Relaxed crystal structures

CaPd6Bi (Fm-3m), relaxed in r2SCAN:
{"group": "Fm-3m", "cell": {"a": 8.164}, "sites": [["Ca", "4a", 0, 0, 0], ["Bi", "4b", 0.5, 0.5, 0.5], ["Pd", "24d", 0, 0.25, 0.25]]}

CaPd6Bi (P4/mmm), relaxed in r2SCAN:
{"group": "P4/mmm", "cell": {"a": 4.089, "c": 16.414}, "sites": [["Ca", "2g", 0, 0, 0.1227], ["Bi", "2g", 0, 0, 0.3713], ["Pd", "2h", 0.5, 0.5, 0.1289], ["Pd", "2h", 0.5, 0.5, 0.379], ["Pd", "2f", 0, 0.5, 0], ["Pd", "2e", 0, 0.5, 0.5], ["Pd", "4i", 0, 0.5, 0.2529]]}

SrPd6Bi (P4/mmm), relaxed in r2SCAN:
{"group": "P4/mmm", "cell": {"a": 4.155, "c": 16.585}, "sites": [["Sr", "2g", 0, 0, 0.1265], ["Bi", "2g", 0, 0, 0.3758], ["Pd", "2h", 0.5, 0.5, 0.1354], ["Pd", "2h", 0.5, 0.5, 0.3824], ["Pd", "2f", 0, 0.5, 0], ["Pd", "2e", 0, 0.5, 0.5], ["Pd", "4i", 0, 0.5, 0.2616]]}

CaPd6Bi (I4/mmm), relaxed in r2SCAN:
{"group": "I4/mmm", "cell": {"a": 4.087, "c": 32.9}, "sites": [["Ca", "4e", 0, 0, 0.062], ["Bi", "4e", 0, 0, 0.1891], ["Pd", "4e", 0, 0, 0.4372], ["Pd", "4e", 0, 0, 0.315], ["Pd", "4c", 0, 0.5, 0], ["Pd", "4d", 0, 0.5, 0.25], ["Pd", "8g", 0, 0.5, 0.1256]]}

CaPd6Bi (Pmma), relaxed in r2SCAN:
{"group": "Pmma", "cell": {"a": 5.754, "b": 4.121, "c": 11.557}, "sites": [["Ca", "2e", 0.25, 0, 0.1224], ["Bi", "2e", 0.25, 0, 0.6334], ["Pd", "2e", 0.25, 0, 0.8726], ["Pd", "2e", 0.25, 0, 0.3805], ["Pd", "2b", 0, 0.5, 0], ["Pd", "2d", 0, 0.5, 0.5], ["Pd", "4j", 1.0028, 0.5, 0.2529]]}
